Relaxed surfaces of NiFe2O4 (I-42d)

Miller indices refer to the conventional cell with roughly a = 8.3 Å, c = 16.6 Å. A slab's termination, or an adsorbate's site, needn't be the most stable one. Unless it was free, the lattice is the bulk crystal's, which may come from another functional.

A (001) slab (32 Fe, 16 Ni and 64 O atoms, net moment 32 μB), relaxed in r2SCAN:
112
Lattice="8.3048 0 0 0 8.3048 0 0 0 30.744" pbc="T T F"
O 5.386 0.863 7.998
Fe 5.638 6.88 7.983
O 3.12 7.186 8.043
O 7.201 2.982 8.074
O 5.12 5.132 8.137
O 1.113 5.322 8.095
O 7.39 7.337 8.073
O 0.912 0.803 8.156
Ni 5.249 3.031 8.151
O 3.327 3.216 8.173
Ni 3.084 5.164 8.195
Fe 1.171 7.215 8.248
Fe 7.355 1.117 8.259
Fe 8.3 4.16 9.011
Fe 3.996 0.179 9.066
Fe 3.031 3.087 10.016
O 5.234 7.181 10.013
Ni 1.028 1.045 10.188
O 7.308 0.968 10.2
O 1.06 3.117 10.209
O 5.154 3.125 10.176
O 3.201 5.13 10.206
Fe 5.197 5.099 10.201
O 7.2 5.202 10.208
Ni 7.32 7.248 10.192
O 1.04 7.293 10.199
O 3.036 1.142 10.285
Fe 6.235 2.054 11.265
Fe 2.108 6.217 11.271
O 1.066 1.106 12.237
O 3.041 3.1 12.209
O 5.256 5.208 12.189
O 7.223 7.188 12.207
Ni 5.199 7.262 12.221
O 5.146 0.979 12.329
Ni 3.109 1.056 12.286
Fe 1.057 3.069 12.274
O 7.334 3.18 12.293
O 0.98 5.123 12.294
Fe 7.298 5.209 12.276
O 3.185 7.31 12.329
Fe 4.144 4.143 13.291
Fe 8.299 8.296 13.294
O 3.177 0.972 14.331
Fe 5.228 1.023 14.31
O 1.002 3.147 14.273
Ni 7.268 3.112 14.337
Ni 1.037 5.183 14.339
O 7.297 5.153 14.263
Fe 3.081 7.272 14.31
O 5.133 7.321 14.295
O 7.2 1.065 14.371
O 5.205 3.042 14.385
O 3.095 5.25 14.39
O 1.107 7.229 14.366
Fe 2.064 2.077 15.379
Fe 6.241 6.23 15.365
Ni 7.268 1.03 16.405
O 5.21 1.098 16.354
Fe 5.224 3.119 16.434
O 7.198 3.077 16.378
O 3.172 3.168 16.449
O 5.128 5.125 16.413
O 1.105 5.217 16.373
Fe 3.077 5.175 16.434
O 3.1 7.194 16.359
Ni 1.037 7.264 16.407
O 1.008 1 16.481
O 7.302 7.3 16.471
Fe 0.006 4.144 17.45
Fe 4.161 8.296 17.453
O 5.12 3.157 18.414
O 3.159 5.132 18.415
O 7.325 0.97 18.45
Fe 1.006 1.057 18.468
O 1.082 3.036 18.537
Ni 3.106 3.11 18.523
Ni 5.196 5.209 18.458
O 7.239 5.258 18.507
Fe 7.248 7.222 18.47
O 0.971 7.332 18.451
O 5.264 7.252 18.535
O 3.049 1.056 18.555
Fe 6.196 2.064 19.473
Fe 2.069 6.206 19.479
Fe 3.108 0.947 20.543
O 1.105 1.049 20.536
O 5.104 0.978 20.538
O 7.265 3.14 20.545
O 0.997 5.12 20.544
O 5.269 5.295 20.459
O 7.245 7.269 20.535
Ni 0.985 3.096 20.552
Ni 7.277 5.197 20.556
O 3.151 7.278 20.568
O 3.071 3.029 20.731
Fe 5.274 7.239 20.728
Fe 0.005 0.008 21.733
Fe 4.309 4.331 21.678
Ni 5.221 1.012 22.549
Fe 7.134 3.063 22.495
Fe 0.95 5.27 22.485
O 3.185 0.979 22.607
O 7.192 1.169 22.649
O 7.392 4.956 22.588
Ni 3.056 7.184 22.593
O 4.978 7.368 22.571
O 5.185 3.033 22.701
O 0.914 3.184 22.671
O 2.919 5.016 22.746
O 1.104 7.134 22.67
Fe 2.667 2.727 22.761

A (001) slab (32 Fe, 16 Ni and 64 O atoms, net moment 30.5 μB), relaxed in r2SCAN with the first 50 atoms held:
112
Lattice="8.3048 0 0 0 8.3048 0 0 0 29.7625" pbc="T T F"
O 1.07 1.103 12.218
O 3.05 3.096 12.202
O 5.255 5.209 12.202
O 7.234 7.202 12.218
Ni 3.114 1.04 12.261
O 5.155 1.006 12.323
Fe 1.033 3.076 12.293
O 7.33 3.177 12.279
O 0.975 5.128 12.279
Fe 7.272 5.229 12.293
O 3.15 7.299 12.323
Ni 5.191 7.265 12.261
Fe 0 0 13.296
Fe 4.152 4.152 13.296
O 3.177 0.975 14.314
Fe 5.229 1.033 14.3
O 1.006 3.15 14.27
Ni 7.265 3.114 14.332
Ni 1.04 5.191 14.332
O 7.299 5.155 14.27
Fe 3.076 7.272 14.3
O 5.128 7.33 14.314
O 7.202 1.07 14.375
O 5.209 3.05 14.391
O 3.096 5.255 14.391
O 1.103 7.234 14.375
Fe 2.07 2.076 15.372
Fe 6.235 6.229 15.372
Ni 7.265 1.039 16.412
O 5.209 1.103 16.353
Fe 5.229 3.119 16.444
O 7.202 3.082 16.369
O 3.177 3.177 16.43
O 5.128 5.128 16.43
O 1.103 5.223 16.369
Fe 3.076 5.185 16.444
O 3.096 7.202 16.353
Ni 1.04 7.266 16.412
O 1.006 1.003 16.474
O 7.299 7.302 16.474
Fe 4.152 0 17.447
Fe 0 4.152 17.447
O 5.155 3.146 18.421
O 3.15 5.158 18.421
O 7.33 0.976 18.465
Fe 1.033 1.077 18.451
Ni 3.114 3.113 18.483
Ni 5.191 5.192 18.483
Fe 7.272 7.228 18.451
O 0.975 7.329 18.465
Fe 2.53 1.618 7.903
Fe 5.774 6.687 7.903
O 0.894 0.857 8.006
O 5.298 1.032 7.984
O 3.007 7.273 7.984
O 7.411 7.448 8.006
O 7.237 3.016 8.05
O 3.291 3.236 8.127
O 5.014 5.069 8.127
O 1.068 5.289 8.05
Fe 7.23 1.147 8.233
Ni 5.272 3.074 8.161
Ni 3.033 5.231 8.161
Fe 1.074 7.158 8.233
Fe 4.152 0 9.096
Fe 0 4.152 9.07
O 3.024 1.14 10.111
O 5.281 7.165 10.111
Ni 1.004 1.05 10.201
O 7.303 0.98 10.159
O 1.092 3.088 10.206
O 5.173 3.105 10.165
Fe 3.146 3.196 10.209
Fe 5.159 5.109 10.209
O 3.132 5.199 10.165
O 7.212 5.216 10.206
O 1.002 7.325 10.159
Ni 7.301 7.255 10.201
Fe 6.249 2.053 11.26
Fe 2.056 6.252 11.26
O 3.043 1.062 18.532
O 1.08 3.043 18.507
O 7.225 5.262 18.507
O 5.262 7.243 18.532
Fe 6.222 2.074 19.498
Fe 2.083 6.231 19.498
O 1.091 1.046 20.527
O 5.125 0.98 20.516
O 3.094 3.062 20.549
O 7.318 3.168 20.512
O 0.987 5.137 20.512
O 5.21 5.242 20.549
O 3.18 7.325 20.516
O 7.214 7.258 20.527
Fe 3.088 1.098 20.639
Ni 1.044 3.107 20.552
Ni 7.26 5.198 20.552
Fe 5.217 7.207 20.639
Fe 0 0 21.687
Fe 4.152 4.152 21.684
O 3.3 0.847 22.523
Ni 5.211 1.059 22.526
Fe 7.256 3.108 22.475
Fe 1.048 5.197 22.475
Ni 3.094 7.246 22.526
O 5.005 7.458 22.523
O 7.174 1.222 22.596
O 5.376 3.019 22.602
O 0.847 3.305 22.568
O 7.458 5 22.568
O 2.929 5.286 22.602
O 1.131 7.083 22.596

A (100) slab (48 Fe, 24 Ni and 96 O atoms, net moment 48 μB), relaxed in r2SCAN:
168
Lattice="8.3048 0 0 0 16.604 0 0 0 26.5973" pbc="T T F"
O 7.623 2.987 7.935
Fe 5.708 15.054 7.923
O 5.316 1.072 7.993
Fe 1.337 2.614 8.026
O 3.078 15.466 8.019
O 1.003 0.822 8.133
Ni 5.123 2.998 8.147
O 3.066 3.202 8.09
O 1.156 5.242 8.061
O 3.029 7.176 8.076
O 5.379 9.402 8.108
O 7.176 11.216 8.098
O 5.094 13.347 8.071
O 1.083 13.56 8.079
O 7.442 15.662 8.144
Ni 7.274 1.053 8.199
O 4.98 4.941 8.184
Fe 3.089 5.299 8.225
Ni 1.04 7.261 8.193
O 7.348 7.517 8.18
O 0.762 9.26 8.221
Fe 7.261 9.294 8.238
Fe 5.22 11.358 8.243
O 3.322 11.488 8.215
Ni 3.071 13.441 8.19
Fe 1.182 15.431 8.234
Fe 4.102 0.092 9.015
Fe 4.154 8.293 9.019
Fe 0.013 12.388 9.028
Fe 8.152 4.399 9.054
O 1.061 3.077 10.096
Fe 5.2 5.186 10.09
Fe 3.084 11.397 10.136
O 5.286 15.51 10.052
O 7.33 0.949 10.196
Ni 1.042 0.975 10.23
O 3.064 1.097 10.25
Ni 3.143 3.133 10.204
O 5.177 3.136 10.152
O 3.152 5.159 10.192
O 5.167 7.216 10.217
O 0.982 7.31 10.2
Ni 7.229 7.321 10.215
Fe 1.061 9.309 10.186
O 7.309 9.332 10.244
O 3.063 9.366 10.161
O 1.09 11.359 10.186
O 5.159 11.417 10.204
O 3.174 13.422 10.189
Ni 5.193 13.434 10.205
O 7.262 13.52 10.205
O 1.025 15.552 10.194
Fe 7.292 15.559 10.22
O 7.141 5.304 10.265
Fe 6.24 2.063 11.234
Fe 2.052 6.237 11.268
Fe 6.217 10.363 11.325
Fe 2.128 14.482 11.286
Fe 3.132 1.004 12.217
O 1.1 1.097 12.246
O 3.033 3.049 12.244
Fe 1.019 3.146 12.18
O 5.198 5.23 12.184
Fe 5.204 7.275 12.236
Ni 3.112 9.324 12.234
O 1.074 9.375 12.182
Ni 1.051 11.408 12.236
O 3.086 11.363 12.176
Fe 7.246 13.414 12.236
O 5.265 13.535 12.23
O 7.246 15.504 12.194
Ni 5.192 15.558 12.228
O 5.129 0.999 12.316
O 7.34 3.125 12.328
O 0.983 5.089 12.286
Ni 7.239 5.183 12.276
O 7.183 7.213 12.256
O 3.175 7.272 12.338
O 5.136 9.247 12.326
O 7.313 11.475 12.326
O 0.974 13.461 12.341
O 3.169 15.635 12.317
Fe 4.152 4.158 13.299
Fe 0 8.309 13.299
Fe 4.152 12.422 13.299
Fe 0 16.596 13.299
O 3.176 0.999 14.281
O 0.965 3.125 14.27
O 7.321 5.089 14.311
Ni 1.066 5.183 14.321
O 1.122 7.213 14.341
O 5.13 7.272 14.259
O 3.168 9.247 14.271
O 0.991 11.475 14.271
O 7.331 13.461 14.256
O 5.136 15.635 14.28
Fe 5.173 1.004 14.381
O 7.204 1.097 14.351
O 5.271 3.049 14.354
Fe 7.286 3.146 14.417
O 3.107 5.23 14.413
Fe 3.101 7.275 14.361
Ni 5.193 9.324 14.363
O 7.231 9.375 14.415
O 5.218 11.363 14.422
Ni 7.254 11.408 14.361
Fe 1.059 13.414 14.361
O 3.039 13.535 14.367
O 1.059 15.504 14.403
Ni 3.113 15.558 14.369
Fe 6.252 6.237 15.329
Fe 2.088 10.363 15.272
Fe 6.177 14.482 15.311
Fe 2.065 2.063 15.363
O 5.241 1.097 16.348
O 1.164 5.304 16.332
O 0.975 0.949 16.402
Ni 7.262 0.975 16.367
O 3.128 3.136 16.445
Ni 5.162 3.133 16.393
O 5.153 5.159 16.405
O 3.138 7.216 16.38
Ni 1.076 7.321 16.382
O 7.323 7.31 16.397
O 0.996 9.332 16.354
Fe 7.244 9.309 16.412
O 5.242 9.366 16.436
O 3.146 11.417 16.393
O 7.215 11.359 16.412
Ni 3.112 13.434 16.392
O 5.13 13.422 16.408
O 1.043 13.52 16.393
Fe 1.013 15.559 16.377
O 7.28 15.552 16.403
O 7.244 3.077 16.501
Fe 3.105 5.186 16.507
Fe 5.22 11.397 16.461
O 3.019 15.51 16.545
Fe 0.153 4.399 17.543
Fe 4.202 0.092 17.582
Fe 4.151 8.293 17.578
Fe 8.292 12.388 17.569
Ni 1.031 1.053 18.398
Ni 3.182 2.998 18.45
O 3.324 4.941 18.413
Fe 5.216 5.299 18.372
Ni 7.264 7.261 18.404
O 0.957 7.517 18.417
Fe 1.044 9.294 18.359
O 7.543 9.26 18.376
Fe 3.085 11.358 18.354
O 4.983 11.488 18.383
Ni 5.234 13.441 18.407
Fe 7.123 15.431 18.363
O 7.302 0.822 18.465
O 5.238 3.202 18.507
O 7.149 5.242 18.537
O 5.275 7.176 18.522
O 2.926 9.402 18.489
O 1.129 11.216 18.499
O 3.21 13.347 18.526
O 7.221 13.56 18.518
O 0.863 15.662 18.453
O 2.989 1.072 18.605
Fe 6.968 2.614 18.571
O 5.227 15.466 18.579
O 0.681 2.987 18.662
Fe 2.596 15.054 18.675

A (110) slab (32 Fe, 16 Ni and 64 O atoms, net moment 32 μB), relaxed in r2SCAN:
112
Lattice="10.169 0 0 -3.3866 9.5885 0 0 0 26.0227" pbc="T T F"
O 3.944 0.883 7.182
O 0.94 2.986 7.157
O -0.618 7.609 7.31
Fe 2.404 2.009 7.388
O 2.975 6.426 7.484
Ni 1.082 6.631 7.457
Fe 0.029 9.104 8.409
O 6.686 0.44 8.552
O 1.727 0.644 8.618
Ni 5.023 1.7 8.617
O 8.34 2.948 8.623
O 3.413 3.092 8.593
Fe -0.063 3.543 8.561
Fe 3.476 4.987 8.588
O -0.015 5.438 8.626
O 6.886 7.613 8.605
Fe 3.284 8.169 8.565
O 5.303 5.226 8.656
Fe -1.546 6.704 8.684
Ni 6.839 4.095 8.828
O 1.481 7.919 8.898
Fe -3.015 9.246 9.337
Fe 7.549 1.595 9.791
Fe 5.899 6.505 9.906
O 4.102 0.659 10.019
O 5.961 2.815 9.984
O 7.669 5.43 9.981
O 4.315 7.669 10.044
O 9.232 0.637 10.146
Ni 2.52 1.852 10.116
O -0.903 7.85 10.093
O 0.813 2.98 10.185
O 2.471 5.407 10.164
Ni 0.782 6.611 10.203
O 6.819 0.602 11.484
O 1.57 0.673 11.516
O 8.431 2.894 11.516
Fe 5.068 3.543 11.495
Fe 1.711 4.185 11.495
Fe 8.478 4.748 11.55
O 5.155 5.429 11.486
Ni 3.397 6.549 11.526
O 6.714 7.755 11.454
Ni 5.034 8.967 11.516
Fe 1.656 9.582 11.508
Fe -0.112 1.831 11.63
O 3.282 2.991 11.582
O 0.071 5.4 11.638
O 1.682 7.698 11.661
Fe -1.691 8.402 11.705
Fe 5.955 6.594 12.939
O 4.311 7.703 12.88
O 9.243 0.613 12.957
Ni 7.563 1.773 12.97
O 0.83 2.971 12.951
O 2.481 5.392 12.968
O 4.159 0.613 13.065
Ni 2.478 1.773 13.052
O 5.914 2.971 13.072
O 7.565 5.392 13.054
Fe 0.871 6.594 13.084
O -0.774 7.703 13.143
Fe 3.394 8.402 14.317
Fe 4.973 1.831 14.393
O 8.366 2.991 14.441
O 5.155 5.4 14.385
O 6.767 7.698 14.362
O 1.735 0.602 14.539
O 6.655 0.673 14.507
O 3.347 2.894 14.507
Fe -0.016 3.543 14.528
Fe 6.795 4.185 14.528
Fe 3.394 4.748 14.473
O 0.07 5.429 14.536
Ni -1.688 6.549 14.497
Ni -0.05 8.967 14.507
Fe 6.74 9.582 14.514
O 1.63 7.755 14.569
O 5.898 2.98 15.838
Ni 5.867 6.611 15.82
O 4.147 0.637 15.877
Ni 7.604 1.852 15.906
O 7.555 5.407 15.858
O 4.182 7.85 15.929
O 9.186 0.659 16.004
O 0.877 2.815 16.038
O 2.584 5.43 16.041
O -0.769 7.669 15.979
Fe 0.815 6.505 16.117
Fe 2.464 1.595 16.231
Fe 2.07 9.246 16.686
O 6.566 7.919 17.125
Ni 1.754 4.095 17.195
Fe 3.539 6.704 17.339
O 6.812 0.644 17.405
Ni -0.061 1.7 17.406
O 3.256 2.948 17.4
O 8.497 3.092 17.43
Fe -1.608 4.987 17.435
O 0.218 5.226 17.367
O 5.069 5.438 17.397
O 1.802 7.613 17.417
O 1.601 0.44 17.47
Fe 5.021 3.543 17.462
Fe -1.8 8.169 17.457
Fe 5.113 9.104 17.614
O -2.11 6.426 18.539
Fe 7.488 2.009 18.634
Ni 6.166 6.631 18.566
O 4.466 7.609 18.713
O 9.028 0.883 18.841
O 6.025 2.986 18.866

A (101) slab (32 Fe, 16 Ni and 64 O atoms, net moment 32.6 μB), relaxed in r2SCAN with the first 50 atoms held:
112
Lattice="8.3048 0 0 -4.1524 9.2825 0 0 0 29.0917" pbc="T T F"
Fe 2.076 8.355 11.29
O 3.177 2.329 11.694
Fe 5.229 2.291 11.739
Fe -1.033 6.947 11.71
O 7.202 2.34 11.806
O 0.975 6.914 11.806
O -3.05 7.019 11.768
Fe 4.152 5.567 12.223
O -1.103 8.774 12.646
O 5.209 4.096 12.72
Ni -1.04 4.177 12.689
O 1.006 4.248 12.685
Fe -3.119 8.864 12.669
O 3.177 8.806 12.753
Fe 2.07 2.782 13.152
O 1.006 1.317 13.619
Ni 7.265 1.388 13.615
O 5.209 1.469 13.584
O -0.975 6.041 13.551
Fe 1.033 5.984 13.635
O 3.05 6.073 13.658
Fe 0 9.28 14.08
O -1.103 3.225 14.498
O 1.103 7.829 14.536
O -3.177 7.933 14.498
O 3.177 3.236 14.61
Fe 5.229 3.274 14.564
Fe 3.119 7.901 14.594
Fe -2.076 6.492 15.014
O 7.299 0.42 15.413
O 1.07 5.168 15.433
Ni 1.04 0.459 15.473
O 5.155 5.031 15.473
Ni 3.114 5.101 15.471
O 3.096 0.483 15.556
Fe 0 3.71 15.937
O 3.082 6.952 16.325
O 1.103 2.267 16.412
Fe 3.076 2.35 16.412
O 5.128 2.363 16.354
Ni 1.039 6.961 16.401
O -1.003 7.001 16.459
Fe 6.235 0.925 16.866
O 3.15 4.131 17.273
Ni 5.191 4.171 17.33
Fe -1.077 8.782 17.319
O -3.049 8.866 17.319
O -1.07 4.181 17.406
O 0.976 8.769 17.377
Fe 4.152 7.422 17.794
O -1.265 7.623 7.092
O 3.415 7.08 7.196
Fe -3.047 7.099 7.332
O -0.922 4.331 8.013
Fe 2.675 0.041 8.092
O 2.831 4.192 8.149
O 1.045 8.917 8.099
Ni 0.874 4.202 8.214
Ni 3.041 8.831 8.17
O -3.268 8.882 8.169
Fe 0.115 7.362 8.403
Fe 3.108 5.987 8.819
O 5.178 6.046 8.93
O 7.168 1.292 8.96
O 3.268 1.451 9.048
O 1.129 5.979 9.004
Ni 5.273 1.348 9.077
Fe -1.998 4.587 9.394
Fe 3.091 3.272 9.811
O 5.149 3.183 9.923
O 1.083 3.258 9.929
O 3.13 7.782 9.873
O -1.092 7.971 9.874
Ni -3.178 7.868 9.956
Fe -0.039 1.812 10.329
O 3.126 5.072 10.74
O 1.074 0.383 10.888
Ni 3.117 0.494 10.886
O 5.137 0.52 10.891
Ni 1.074 5.1 10.852
O -0.987 5.171 10.894
Ni 1.031 1.434 18.239
O 3.07 1.357 18.175
O 7.325 1.452 18.274
Ni -1.044 6.019 18.262
O 0.989 6.164 18.269
O 5.223 6.001 18.394
Fe 2.059 4.7 18.642
O -0.966 7.889 19.143
Fe -1.125 3.231 19.178
O 0.977 3.263 19.188
O 5.219 3.33 19.229
Fe 1.03 7.951 19.313
O 3.074 7.96 19.267
Fe 4.159 1.814 19.659
Ni 7.194 0.55 20.032
O 5.25 0.411 20.056
O 0.934 0.554 20.148
O -1.12 5.078 20.13
Fe -2.501 8.171 20.104
O 3.132 5.054 20.158
Fe 5.221 5.097 20.372
O -0.873 2.285 20.896
Fe 0.995 2.364 20.922
Ni 3.092 6.873 20.894
O 2.973 2.22 21.031
O 1.184 6.956 21.028
O 4.992 6.924 21.105
Fe 0.309 5.382 21.266
Fe 3.13 3.915 21.803
O 1.245 4.002 22.057
O 4.841 4.335 22.068
